Relaxed structures from a DFT study of an adlayer of atomic Br on Si-terminated TaSi2(10-12)

They can include metastable forms and reference structures, such as a clean host or a free molecule. Learned potentials proposed many of the starting structures, and made any amorphous part.

A slab (Br6Si60Ta27), relaxed in rev-vdW-DF2 with the first 45 atoms held:
93
Lattice="14.3049 0 0 -4.6427 10.6756 0 0 0 25" pbc="T T F"
Si 10.787 1.638 6
Si 6.519 2.264 6.038
Si -0.298 5.197 6
Si 9.74 5.822 6.038
Si 2.923 8.755 6
Si -1.344 9.381 6.038
Si 13.721 0.529 6.488
Si 2.636 4.087 6.488
Si 5.857 7.646 6.488
Ta 8.317 0.564 6.88
Si 4.068 1.101 6.86
Ta 11.538 4.123 6.88
Si 7.289 4.66 6.86
Ta 0.454 7.681 6.88
Si 10.509 8.218 6.86
Ta 0.257 3.004 7.31
Ta 3.478 6.563 7.31
Ta 6.698 10.121 7.31
Ta 1.67 0.107 7.74
Ta 4.891 3.665 7.74
Ta 8.112 7.224 7.74
Si 9.069 3.049 7.759
Si -2.015 6.607 7.759
Si 1.205 10.166 7.759
Si 12.182 1.921 8.132
Si 1.098 5.48 8.132
Si 4.319 9.038 8.132
Si 6.761 2.045 8.581
Si 2.493 2.671 8.62
Si 9.981 5.604 8.581
Si 5.714 6.229 8.62
Si -1.103 9.162 8.581
Si 8.935 9.788 8.62
Si 9.695 0.936 9.069
Si -1.389 4.494 9.069
Si 1.831 8.053 9.069
Si 0.042 1.508 9.442
Si 3.263 5.067 9.442
Si 6.483 8.625 9.442
Ta 4.291 0.971 9.461
Ta 7.512 4.53 9.461
Ta 10.733 8.088 9.461
Ta 10.536 3.411 9.891
Ta -0.548 6.97 9.891
Ta 2.672 10.528 9.891
Ta 11.947 0.513 10.287
Si 5.057 3.452 10.317
Ta 0.869 4.089 10.286
Si 8.274 7.01 10.303
Ta 4.088 7.632 10.281
Si -2.818 10.552 10.3
Si 8.184 2.318 10.702
Si 11.411 5.877 10.702
Si 0.31 9.444 10.696
Si 12.785 3.071 11.141
Si 1.687 6.643 11.137
Si 4.911 10.191 11.145
Si 2.659 2.447 11.236
Si 9.151 9.59 11.227
Si 5.888 6.016 11.261
Si 5.663 1.355 11.747
Si 8.899 4.918 11.735
Si -2.196 8.506 11.73
Ta 0.283 1.393 12.005
Ta 3.469 4.99 11.979
Ta 6.723 8.544 11.994
Si 10.448 1.875 12.176
Si -0.687 5.442 12.199
Si 2.546 8.998 12.17
Ta 3.289 0.248 12.391
Ta 6.538 3.806 12.412
Ta 9.766 7.378 12.366
Ta 7.924 0.849 12.845
Ta 11.155 4.415 12.845
Ta 0.073 7.948 12.814
Si 12.233 0.263 12.936
Si 1.108 3.884 12.905
Si 4.284 7.388 12.928
Si 4.163 2.814 13.125
Si 7.438 6.372 13.141
Si -3.78 9.792 13.25
Si 12.907 2.673 13.541
Si 8.843 3.137 13.479
Si -2.294 6.763 13.518
Si 4.989 9.749 13.547
Si 0.947 10.246 13.484
Si 1.873 6.252 13.718
Br 3.192 1.56 14.903
Br 6.429 5.097 14.909
Br 6.707 0.56 15.318
Br 9.954 4.105 15.329
Br -1.08 7.657 15.332
Br 2.304 5.808 15.941

A slab (Br6Si60Ta27), relaxed in rev-vdW-DF2 with the first 45 atoms held:
93
Lattice="14.3049 0 0 -4.6427 10.6756 0 0 0 25" pbc="T T F"
Si 10.787 1.638 6
Si 6.519 2.264 6.038
Si -0.298 5.197 6
Si 9.74 5.822 6.038
Si 2.923 8.755 6
Si -1.344 9.381 6.038
Si 13.721 0.529 6.488
Si 2.636 4.087 6.488
Si 5.857 7.646 6.488
Ta 8.317 0.564 6.88
Si 4.068 1.101 6.86
Ta 11.538 4.123 6.88
Si 7.289 4.66 6.86
Ta 0.454 7.681 6.88
Si 10.509 8.218 6.86
Ta 0.257 3.004 7.31
Ta 3.478 6.563 7.31
Ta 6.698 10.121 7.31
Ta 1.67 0.107 7.74
Ta 4.891 3.665 7.74
Ta 8.112 7.224 7.74
Si 9.069 3.049 7.759
Si -2.015 6.607 7.759
Si 1.205 10.166 7.759
Si 12.182 1.921 8.132
Si 1.098 5.48 8.132
Si 4.319 9.038 8.132
Si 6.761 2.045 8.581
Si 2.493 2.671 8.62
Si 9.981 5.604 8.581
Si 5.714 6.229 8.62
Si -1.103 9.162 8.581
Si 8.935 9.788 8.62
Si 9.695 0.936 9.069
Si -1.389 4.494 9.069
Si 1.831 8.053 9.069
Si 0.042 1.508 9.442
Si 3.263 5.067 9.442
Si 6.483 8.625 9.442
Ta 4.291 0.971 9.461
Ta 7.512 4.53 9.461
Ta 10.733 8.088 9.461
Ta 10.536 3.411 9.891
Ta -0.548 6.97 9.891
Ta 2.672 10.528 9.891
Ta 11.954 0.525 10.283
Si 5.051 3.439 10.299
Ta 0.863 4.07 10.28
Si 8.276 7.007 10.318
Ta 4.086 7.639 10.287
Si -2.815 10.567 10.303
Si 8.181 2.318 10.7
Si 11.402 5.884 10.696
Si 0.323 9.435 10.703
Si 12.784 3.079 11.132
Si 1.698 6.625 11.142
Si 4.904 10.198 11.146
Si 2.702 2.472 11.225
Si 5.882 6.008 11.238
Si 9.108 9.569 11.259
Si 5.659 1.392 11.722
Si 8.9 4.912 11.747
Si -2.19 8.473 11.743
Ta 0.273 1.427 11.989
Ta 3.5 4.95 12.01
Ta 6.696 8.544 11.985
Si 10.421 1.867 12.183
Si -0.651 5.432 12.162
Si 2.544 9.014 12.2
Ta 3.318 0.262 12.36
Ta 6.516 3.807 12.391
Ta 9.763 7.36 12.412
Ta 7.913 0.858 12.848
Ta 11.174 4.384 12.807
Ta 0.069 7.97 12.849
Si 12.21 0.325 12.909
Si 1.109 3.828 12.925
Si 4.31 7.402 12.925
Si 7.4 6.361 13.118
Si -3.653 9.932 13.142
Si 4.07 2.678 13.249
Si 8.836 3.15 13.487
Si 1.794 6.211 13.54
Si -2.242 6.677 13.482
Si 0.908 10.314 13.512
Si 5.023 9.794 13.554
Si 12.997 2.718 13.718
Br 6.446 5.1 14.914
Br 9.664 8.658 14.913
Br 6.691 0.639 15.334
Br 10.014 4.057 15.314
Br -1.13 7.635 15.331
Br -0.884 2.271 15.94

A slab (Br6Si60Ta27), relaxed in rev-vdW-DF2 with the first 45 atoms held:
93
Lattice="14.3049 0 0 -4.6427 10.6756 0 0 0 25" pbc="T T F"
Si 10.787 1.638 6
Si 6.519 2.264 6.038
Si -0.298 5.197 6
Si 9.74 5.822 6.038
Si 2.923 8.755 6
Si -1.344 9.381 6.038
Si 13.721 0.529 6.488
Si 2.636 4.087 6.488
Si 5.857 7.646 6.488
Ta 8.317 0.564 6.88
Si 4.068 1.101 6.86
Ta 11.538 4.123 6.88
Si 7.289 4.66 6.86
Ta 0.454 7.681 6.88
Si 10.509 8.218 6.86
Ta 0.257 3.004 7.31
Ta 3.478 6.563 7.31
Ta 6.698 10.121 7.31
Ta 1.67 0.107 7.74
Ta 4.891 3.665 7.74
Ta 8.112 7.224 7.74
Si 9.069 3.049 7.759
Si -2.015 6.607 7.759
Si 1.205 10.166 7.759
Si 12.182 1.921 8.132
Si 1.098 5.48 8.132
Si 4.319 9.038 8.132
Si 6.761 2.045 8.581
Si 2.493 2.671 8.62
Si 9.981 5.604 8.581
Si 5.714 6.229 8.62
Si -1.103 9.162 8.581
Si 8.935 9.788 8.62
Si 9.695 0.936 9.069
Si -1.389 4.494 9.069
Si 1.831 8.053 9.069
Si 0.042 1.508 9.442
Si 3.263 5.067 9.442
Si 6.483 8.625 9.442
Ta 4.291 0.971 9.461
Ta 7.512 4.53 9.461
Ta 10.733 8.088 9.461
Ta 10.536 3.411 9.891
Ta -0.548 6.97 9.891
Ta 2.672 10.528 9.891
Ta 11.949 0.522 10.286
Si 5.061 3.453 10.317
Ta 0.865 4.077 10.282
Si 8.268 7.007 10.303
Ta 4.087 7.635 10.285
Si -2.815 10.556 10.298
Si 8.19 2.318 10.7
Si 11.403 5.884 10.697
Si 0.314 9.435 10.702
Si 12.789 3.07 11.135
Si 1.68 6.636 11.148
Si 4.915 10.194 11.14
Si 2.659 2.452 11.236
Si 9.143 9.588 11.228
Si 5.892 6.015 11.259
Si 5.67 1.357 11.735
Si 8.908 4.914 11.745
Si -2.207 8.506 11.728
Ta 0.276 1.395 12.003
Ta 3.477 4.988 11.989
Ta 6.722 8.542 11.99
Si 10.439 1.866 12.173
Si -0.689 5.451 12.19
Si 2.562 9 12.184
Ta 3.286 0.251 12.389
Ta 6.546 3.803 12.413
Ta 9.762 7.376 12.359
Ta 7.926 0.855 12.841
Ta 11.179 4.388 12.812
Si 12.237 0.317 12.915
Si 1.056 3.843 12.917
Si 4.325 7.398 12.931
Ta 0.047 7.971 12.852
Si 4.173 2.808 13.121
Si 7.441 6.368 13.137
Si -3.793 9.789 13.251
Si 8.862 3.142 13.485
Si -2.313 6.738 13.51
Si 5.043 9.798 13.546
Si 0.95 10.265 13.482
Si 1.77 6.211 13.553
Si 12.997 2.718 13.711
Br 3.177 1.558 14.896
Br 6.47 5.082 14.924
Br 6.709 0.588 15.316
Br 10.034 4.027 15.324
Br -1.174 7.728 15.334
Br -0.865 2.3 15.936

A slab (Br8Si60Ta27), relaxed in rev-vdW-DF2 with the first 45 atoms held:
95
Lattice="14.3049 0 0 -4.6427 10.6756 0 0 0 25" pbc="T T F"
Si 10.787 1.638 6
Si 6.519 2.264 6.038
Si -0.298 5.197 6
Si 9.74 5.822 6.038
Si 2.923 8.755 6
Si -1.344 9.381 6.038
Si 13.721 0.529 6.488
Si 2.636 4.087 6.488
Si 5.857 7.646 6.488
Ta 8.317 0.564 6.88
Si 4.068 1.101 6.86
Ta 11.538 4.123 6.88
Si 7.289 4.66 6.86
Ta 0.454 7.681 6.88
Si 10.509 8.218 6.86
Ta 0.257 3.004 7.31
Ta 3.478 6.563 7.31
Ta 6.698 10.121 7.31
Ta 1.67 0.107 7.74
Ta 4.891 3.665 7.74
Ta 8.112 7.224 7.74
Si 9.069 3.049 7.759
Si -2.015 6.607 7.759
Si 1.205 10.166 7.759
Si 12.182 1.921 8.132
Si 1.098 5.48 8.132
Si 4.319 9.038 8.132
Si 6.761 2.045 8.581
Si 2.493 2.671 8.62
Si 9.981 5.604 8.581
Si 5.714 6.229 8.62
Si -1.103 9.162 8.581
Si 8.935 9.788 8.62
Si 9.695 0.936 9.069
Si -1.389 4.494 9.069
Si 1.831 8.053 9.069
Si 0.042 1.508 9.442
Si 3.263 5.067 9.442
Si 6.483 8.625 9.442
Ta 4.291 0.971 9.461
Ta 7.512 4.53 9.461
Ta 10.733 8.088 9.461
Ta 10.536 3.411 9.891
Ta -0.548 6.97 9.891
Ta 2.672 10.528 9.891
Ta 11.954 0.526 10.279
Si 5.058 3.449 10.318
Ta 0.869 4.082 10.276
Si 8.279 7.005 10.319
Ta 4.087 7.633 10.275
Si -2.81 10.562 10.319
Si 8.186 2.318 10.701
Si 11.403 5.884 10.695
Si 0.315 9.442 10.698
Si 12.78 3.086 11.13
Si 1.695 6.645 11.133
Si 4.911 10.198 11.139
Si 2.661 2.446 11.241
Si 5.885 6.008 11.244
Si 9.103 9.561 11.241
Si 5.673 1.354 11.741
Si 8.909 4.909 11.743
Si -2.181 8.467 11.751
Ta 0.25 1.421 11.976
Ta 3.469 4.981 11.981
Ta 6.698 8.536 11.985
Si 10.435 1.867 12.183
Si -0.667 5.425 12.165
Si 2.562 8.995 12.172
Ta 3.315 0.247 12.414
Ta 6.54 3.806 12.416
Ta 9.765 7.36 12.415
Ta 7.929 0.852 12.845
Ta 11.178 4.388 12.809
Ta 0.09 7.941 12.814
Si 12.22 0.335 12.905
Si 1.105 3.893 12.899
Si 4.301 7.405 12.914
Si 4.177 2.811 13.129
Si 7.415 6.361 13.123
Si -3.682 9.922 13.124
Si 8.857 3.144 13.492
Si -2.228 6.683 13.495
Si 5.068 9.822 13.549
Si 0.973 10.239 13.491
Si 13.071 2.795 13.717
Si 1.914 6.285 13.72
Br 3.216 1.571 14.911
Br 6.475 5.115 14.923
Br 9.708 8.672 14.927
Br 6.729 0.554 15.325
Br 10.035 4.048 15.321
Br -1.053 7.582 15.322
Br -0.821 2.316 15.929
Br 2.349 5.81 15.931

A slab (Br8Si60Ta27), relaxed in rev-vdW-DF2 with the first 45 atoms held:
95
Lattice="14.3049 0 0 -4.6427 10.6756 0 0 0 25" pbc="T T F"
Si 10.787 1.638 6
Si 6.519 2.264 6.038
Si -0.298 5.197 6
Si 9.74 5.822 6.038
Si 2.923 8.755 6
Si -1.344 9.381 6.038
Si 13.721 0.529 6.488
Si 2.636 4.087 6.488
Si 5.857 7.646 6.488
Ta 8.317 0.564 6.88
Si 4.068 1.101 6.86
Ta 11.538 4.123 6.88
Si 7.289 4.66 6.86
Ta 0.454 7.681 6.88
Si 10.509 8.218 6.86
Ta 0.257 3.004 7.31
Ta 3.478 6.563 7.31
Ta 6.698 10.121 7.31
Ta 1.67 0.107 7.74
Ta 4.891 3.665 7.74
Ta 8.112 7.224 7.74
Si 9.069 3.049 7.759
Si -2.015 6.607 7.759
Si 1.205 10.166 7.759
Si 12.182 1.921 8.132
Si 1.098 5.48 8.132
Si 4.319 9.038 8.132
Si 6.761 2.045 8.581
Si 2.493 2.671 8.62
Si 9.981 5.604 8.581
Si 5.714 6.229 8.62
Si -1.103 9.162 8.581
Si 8.935 9.788 8.62
Si 9.695 0.936 9.069
Si -1.389 4.494 9.069
Si 1.831 8.053 9.069
Si 0.042 1.508 9.442
Si 3.263 5.067 9.442
Si 6.483 8.625 9.442
Ta 4.291 0.971 9.461
Ta 7.512 4.53 9.461
Ta 10.733 8.088 9.461
Ta 10.536 3.411 9.891
Ta -0.548 6.97 9.891
Ta 2.672 10.528 9.891
Ta 11.952 0.52 10.281
Si 5.055 3.447 10.326
Ta 0.871 4.085 10.281
Si 8.269 7.008 10.31
Ta 4.091 7.638 10.277
Si -2.818 10.553 10.308
Si 8.182 2.323 10.698
Si 11.405 5.881 10.698
Si 0.313 9.44 10.698
Si 12.79 3.074 11.139
Si 1.689 6.646 11.139
Si 4.919 10.197 11.135
Si 2.654 2.443 11.246
Si 9.135 9.586 11.24
Si 5.886 6.008 11.267
Si -2.199 8.496 11.735
Si 5.666 1.347 11.763
Si 8.894 4.909 11.763
Ta 0.266 1.387 12.01
Ta 3.463 4.983 11.985
Ta 6.706 8.538 11.991
Si 10.427 1.872 12.168
Si -0.695 5.446 12.2
Si 2.548 8.99 12.181
Ta 3.287 0.241 12.407
Ta 6.539 3.797 12.428
Ta 9.765 7.371 12.372
Ta 7.951 0.829 12.81
Ta 11.176 4.39 12.814
Ta 0.074 7.95 12.816
Si 12.218 0.361 12.912
Si 1.104 3.926 12.898
Si 4.339 7.472 12.901
Si 4.167 2.807 13.127
Si 7.428 6.375 13.147
Si -3.787 9.779 13.25
Si 8.858 3.118 13.5
Si -2.298 6.74 13.528
Si 0.968 10.243 13.501
Si -1.198 2.847 13.724
Si 1.986 6.384 13.727
Si 5.258 9.976 13.732
Br 3.211 1.565 14.905
Br 6.465 5.104 14.918
Br 6.8 0.471 15.315
Br 10.041 4.005 15.324
Br -1.072 7.635 15.328
Br -0.773 2.379 15.928
Br 2.412 5.887 15.926
Br 5.648 9.471 15.932

A slab (Br8Si60Ta27), relaxed in rev-vdW-DF2 with the first 45 atoms held:
95
Lattice="14.3049 0 0 -4.6427 10.6756 0 0 0 25" pbc="T T F"
Si 10.787 1.638 6
Si 6.519 2.264 6.038
Si -0.298 5.197 6
Si 9.74 5.822 6.038
Si 2.923 8.755 6
Si -1.344 9.381 6.038
Si 13.721 0.529 6.488
Si 2.636 4.087 6.488
Si 5.857 7.646 6.488
Ta 8.317 0.564 6.88
Si 4.068 1.101 6.86
Ta 11.538 4.123 6.88
Si 7.289 4.66 6.86
Ta 0.454 7.681 6.88
Si 10.509 8.218 6.86
Ta 0.257 3.004 7.31
Ta 3.478 6.563 7.31
Ta 6.698 10.121 7.31
Ta 1.67 0.107 7.74
Ta 4.891 3.665 7.74
Ta 8.112 7.224 7.74
Si 9.069 3.049 7.759
Si -2.015 6.607 7.759
Si 1.205 10.166 7.759
Si 12.182 1.921 8.132
Si 1.098 5.48 8.132
Si 4.319 9.038 8.132
Si 6.761 2.045 8.581
Si 2.493 2.671 8.62
Si 9.981 5.604 8.581
Si 5.714 6.229 8.62
Si -1.103 9.162 8.581
Si 8.935 9.788 8.62
Si 9.695 0.936 9.069
Si -1.389 4.494 9.069
Si 1.831 8.053 9.069
Si 0.042 1.508 9.442
Si 3.263 5.067 9.442
Si 6.483 8.625 9.442
Ta 4.291 0.971 9.461
Ta 7.512 4.53 9.461
Ta 10.733 8.088 9.461
Ta 10.536 3.411 9.891
Ta -0.548 6.97 9.891
Ta 2.672 10.528 9.891
Ta 11.953 0.523 10.28
Si 5.058 3.439 10.324
Ta 0.869 4.079 10.278
Si 8.273 7.006 10.322
Ta 4.091 7.659 10.318
Si -2.807 10.563 10.323
Si 8.187 2.316 10.7
Si 11.405 5.885 10.697
Si 0.299 9.456 10.693
Si 12.777 3.086 11.132
Si 1.693 6.647 11.14
Si 4.931 10.268 11.142
Si 5.896 6.003 11.234
Si 9.116 9.566 11.239
Si 2.661 2.433 11.255
Si 5.649 1.342 11.738
Si 8.906 4.921 11.738
Si -2.172 8.468 11.75
Ta 0.25 1.423 11.977
Ta 3.454 4.957 11.981
Ta 6.712 8.556 11.98
Si 2.519 8.99 12.149
Si 10.444 1.871 12.207
Si -0.668 5.436 12.164
Ta 3.332 0.229 12.411
Ta 6.536 3.804 12.426
Ta 9.767 7.362 12.414
Ta 11.18 4.395 12.812
Ta 0.1 7.975 12.822
Si 12.235 0.312 12.91
Ta 7.886 0.864 12.861
Si 1.086 3.869 12.902
Si 4.245 7.245 12.953
Si 4.197 2.803 13.143
Si 7.409 6.38 13.126
Si -3.678 9.931 13.13
Si 4.776 9.453 13.437
Si 8.849 3.171 13.47
Si -2.229 6.693 13.497
Si 1.039 10.329 13.564
Si 13.062 2.787 13.719
Si 1.799 6.194 13.722
Br 3.339 1.525 14.942
Br 6.471 5.132 14.924
Br 9.71 8.677 14.927
Br 10.018 4.038 15.326
Br -1.064 7.608 15.323
Br 8.972 0.045 15.367
Br -0.842 2.302 15.932
Br 2.257 5.731 15.932

A slab (Br8Si60Ta27), relaxed in rev-vdW-DF2 with the first 45 atoms held:
95
Lattice="14.3049 0 0 -4.6427 10.6756 0 0 0 25" pbc="T T F"
Si 10.787 1.638 6
Si 6.519 2.264 6.038
Si -0.298 5.197 6
Si 9.74 5.822 6.038
Si 2.923 8.755 6
Si -1.344 9.381 6.038
Si 13.721 0.529 6.488
Si 2.636 4.087 6.488
Si 5.857 7.646 6.488
Ta 8.317 0.564 6.88
Si 4.068 1.101 6.86
Ta 11.538 4.123 6.88
Si 7.289 4.66 6.86
Ta 0.454 7.681 6.88
Si 10.509 8.218 6.86
Ta 0.257 3.004 7.31
Ta 3.478 6.563 7.31
Ta 6.698 10.121 7.31
Ta 1.67 0.107 7.74
Ta 4.891 3.665 7.74
Ta 8.112 7.224 7.74
Si 9.069 3.049 7.759
Si -2.015 6.607 7.759
Si 1.205 10.166 7.759
Si 12.182 1.921 8.132
Si 1.098 5.48 8.132
Si 4.319 9.038 8.132
Si 6.761 2.045 8.581
Si 2.493 2.671 8.62
Si 9.981 5.604 8.581
Si 5.714 6.229 8.62
Si -1.103 9.162 8.581
Si 8.935 9.788 8.62
Si 9.695 0.936 9.069
Si -1.389 4.494 9.069
Si 1.831 8.053 9.069
Si 0.042 1.508 9.442
Si 3.263 5.067 9.442
Si 6.483 8.625 9.442
Ta 4.291 0.971 9.461
Ta 7.512 4.53 9.461
Ta 10.733 8.088 9.461
Ta 10.536 3.411 9.891
Ta -0.548 6.97 9.891
Ta 2.672 10.528 9.891
Ta 11.951 0.527 10.278
Si 5.062 3.449 10.329
Ta 0.875 4.081 10.273
Si 8.279 6.996 10.333
Ta 4.095 7.641 10.279
Si -2.812 10.563 10.33
Si 8.176 2.329 10.687
Si 11.4 5.877 10.695
Si 0.319 9.44 10.7
Si 1.697 6.65 11.14
Si 4.911 10.211 11.138
Si 12.782 3.096 11.152
Si 2.663 2.448 11.255
Si 5.88 5.994 11.266
Si 9.099 9.559 11.253
Si 5.685 1.349 11.752
Si 8.878 4.883 11.767
Si -2.191 8.459 11.767
Ta 0.245 1.431 11.989
Ta 3.468 4.98 11.983
Ta 6.682 8.539 11.987
Si 10.373 1.881 12.128
Si -0.663 5.433 12.185
Si 2.567 9 12.182
Ta 3.324 0.242 12.423
Ta 6.571 3.779 12.422
Ta 9.762 7.349 12.442
Ta 7.968 0.879 12.817
Ta 11.152 4.39 12.787
Ta 0.092 7.952 12.818
Si 12.174 0.382 12.897
Si 1.104 3.892 12.901
Si 4.339 7.467 12.906
Si 4.193 2.813 13.134
Si 7.413 6.358 13.135
Si -3.683 9.934 13.13
Si -2.232 6.668 13.526
Si 1.002 10.249 13.504
Si 9.006 3.194 13.653
Si 1.996 6.369 13.727
Si 5.231 9.98 13.73
Si 12.949 2.756 13.775
Br 3.251 1.566 14.917
Br 6.574 5.077 14.94
Br 9.685 8.706 14.919
Br 6.801 0.506 15.319
Br -1.039 7.609 15.329
Br -0.794 2.252 15.945
Br 2.41 5.867 15.928
Br 5.628 9.438 15.925

A slab (Br10Si60Ta27), relaxed in rev-vdW-DF2 with the first 45 atoms held:
97
Lattice="14.3049 0 0 -4.6427 10.6756 0 0 0 25" pbc="T T F"
Si 10.787 1.638 6
Si 6.519 2.264 6.038
Si -0.298 5.197 6
Si 9.74 5.822 6.038
Si 2.923 8.755 6
Si -1.344 9.381 6.038
Si 13.721 0.529 6.488
Si 2.636 4.087 6.488
Si 5.857 7.646 6.488
Ta 8.317 0.564 6.88
Si 4.068 1.101 6.86
Ta 11.538 4.123 6.88
Si 7.289 4.66 6.86
Ta 0.454 7.681 6.88
Si 10.509 8.218 6.86
Ta 0.257 3.004 7.31
Ta 3.478 6.563 7.31
Ta 6.698 10.121 7.31
Ta 1.67 0.107 7.74
Ta 4.891 3.665 7.74
Ta 8.112 7.224 7.74
Si 9.069 3.049 7.759
Si -2.015 6.607 7.759
Si 1.205 10.166 7.759
Si 12.182 1.921 8.132
Si 1.098 5.48 8.132
Si 4.319 9.038 8.132
Si 6.761 2.045 8.581
Si 2.493 2.671 8.62
Si 9.981 5.604 8.581
Si 5.714 6.229 8.62
Si -1.103 9.162 8.581
Si 8.935 9.788 8.62
Si 9.695 0.936 9.069
Si -1.389 4.494 9.069
Si 1.831 8.053 9.069
Si 0.042 1.508 9.442
Si 3.263 5.067 9.442
Si 6.483 8.625 9.442
Ta 4.291 0.971 9.461
Ta 7.512 4.53 9.461
Ta 10.733 8.088 9.461
Ta 10.536 3.411 9.891
Ta -0.548 6.97 9.891
Ta 2.672 10.528 9.891
Ta 11.957 0.52 10.282
Si 5.061 3.45 10.318
Ta 0.866 4.079 10.271
Si 8.28 7.018 10.324
Ta 4.085 7.64 10.271
Si -2.813 10.561 10.316
Si 8.184 2.321 10.692
Si 11.404 5.875 10.691
Si 0.31 9.433 10.692
Si 12.781 3.07 11.13
Si 1.687 6.643 11.135
Si 4.92 10.197 11.131
Si 2.653 2.443 11.226
Si 5.869 5.99 11.236
Si 9.09 9.575 11.327
Si 5.68 1.346 11.752
Si 8.875 4.918 11.783
Si -2.194 8.462 11.758
Ta 0.268 1.409 11.981
Ta 3.459 4.978 11.976
Ta 6.681 8.507 11.987
Si 10.415 1.862 12.163
Si -0.68 5.427 12.185
Si 2.549 8.982 12.168
Ta 3.313 0.248 12.39
Ta 6.53 3.789 12.428
Ta 9.757 7.336 12.43
Ta 7.953 0.818 12.8
Ta 11.174 4.371 12.796
Ta 0.081 7.942 12.814
Si 12.213 0.354 12.927
Si 1.119 3.913 12.885
Si 4.322 7.465 12.898
Si 4.168 2.792 13.094
Si 7.353 6.356 13.211
Si -3.67 9.893 13.288
Si 8.848 3.112 13.495
Si -2.265 6.692 13.516
Si 0.983 10.238 13.494
Si -1.163 2.896 13.724
Si 2.009 6.402 13.728
Si 5.219 9.932 13.729
Br 3.282 1.592 14.893
Br 6.203 4.946 14.906
Br 8.871 7.194 14.999
Br 6.808 0.472 15.308
Br 10.079 3.904 15.308
Br -1.059 7.579 15.312
Br -3.897 10.06 15.56
Br 2.396 5.893 15.928
Br 5.59 9.455 15.938
Br -0.769 2.721 15.968

A slab (Br10Si60Ta27), relaxed in rev-vdW-DF2 with the first 45 atoms held:
97
Lattice="14.3049 0 0 -4.6427 10.6756 0 0 0 25" pbc="T T F"
Si 10.787 1.638 6
Si 6.519 2.264 6.038
Si -0.298 5.197 6
Si 9.74 5.822 6.038
Si 2.923 8.755 6
Si -1.344 9.381 6.038
Si 13.721 0.529 6.488
Si 2.636 4.087 6.488
Si 5.857 7.646 6.488
Ta 8.317 0.564 6.88
Si 4.068 1.101 6.86
Ta 11.538 4.123 6.88
Si 7.289 4.66 6.86
Ta 0.454 7.681 6.88
Si 10.509 8.218 6.86
Ta 0.257 3.004 7.31
Ta 3.478 6.563 7.31
Ta 6.698 10.121 7.31
Ta 1.67 0.107 7.74
Ta 4.891 3.665 7.74
Ta 8.112 7.224 7.74
Si 9.069 3.049 7.759
Si -2.015 6.607 7.759
Si 1.205 10.166 7.759
Si 12.182 1.921 8.132
Si 1.098 5.48 8.132
Si 4.319 9.038 8.132
Si 6.761 2.045 8.581
Si 2.493 2.671 8.62
Si 9.981 5.604 8.581
Si 5.714 6.229 8.62
Si -1.103 9.162 8.581
Si 8.935 9.788 8.62
Si 9.695 0.936 9.069
Si -1.389 4.494 9.069
Si 1.831 8.053 9.069
Si 0.042 1.508 9.442
Si 3.263 5.067 9.442
Si 6.483 8.625 9.442
Ta 4.291 0.971 9.461
Ta 7.512 4.53 9.461
Ta 10.733 8.088 9.461
Ta 10.536 3.411 9.891
Ta -0.548 6.97 9.891
Ta 2.672 10.528 9.891
Ta 11.953 0.532 10.282
Si 5.064 3.433 10.319
Ta 0.869 4.086 10.284
Si 8.282 7.018 10.315
Ta 4.092 7.648 10.279
Si -2.793 10.576 10.325
Si 8.188 2.301 10.684
Si 11.412 5.872 10.714
Si 0.331 9.457 10.69
Si 1.7 6.655 11.13
Si 4.918 10.218 11.14
Si 12.774 3.106 11.165
Si 9.119 9.586 11.247
Si 2.678 2.442 11.256
Si 5.878 6.009 11.25
Si 8.944 4.957 11.717
Si -2.16 8.493 11.716
Si 5.702 1.34 11.785
Ta 0.268 1.435 11.975
Ta 3.477 4.989 11.984
Ta 6.706 8.55 11.975
Si 10.434 1.87 12.204
Si -0.648 5.434 12.223
Si 2.538 9.009 12.184
Ta 3.381 0.234 12.417
Ta 6.606 3.803 12.358
Ta 9.786 7.394 12.393
Ta 7.99 0.886 12.837
Ta 0.104 7.995 12.785
Si 12.201 0.308 12.908
Si 1.125 3.879 12.906
Ta 11.186 4.435 12.949
Si 4.31 7.432 12.899
Si 4.241 2.828 13.112
Si 7.443 6.372 13.095
Si -3.646 9.946 13.133
Si 8.931 3.185 13.536
Si -2.206 6.771 13.475
Si 13.02 2.667 13.73
Si 1.924 6.32 13.71
Si 5.061 9.729 13.711
Si 1.143 10.23 13.741
Br 3.405 1.551 14.899
Br 6.719 5.065 14.905
Br 9.71 8.681 14.901
Br -1.074 7.657 15.285
Br 8.448 1.867 15.441
Br 10.911 4.679 15.565
Br -0.734 2.147 15.888
Br 2.325 5.837 15.91
Br 5.56 9.285 15.898
Br 1.431 9.987 16.012
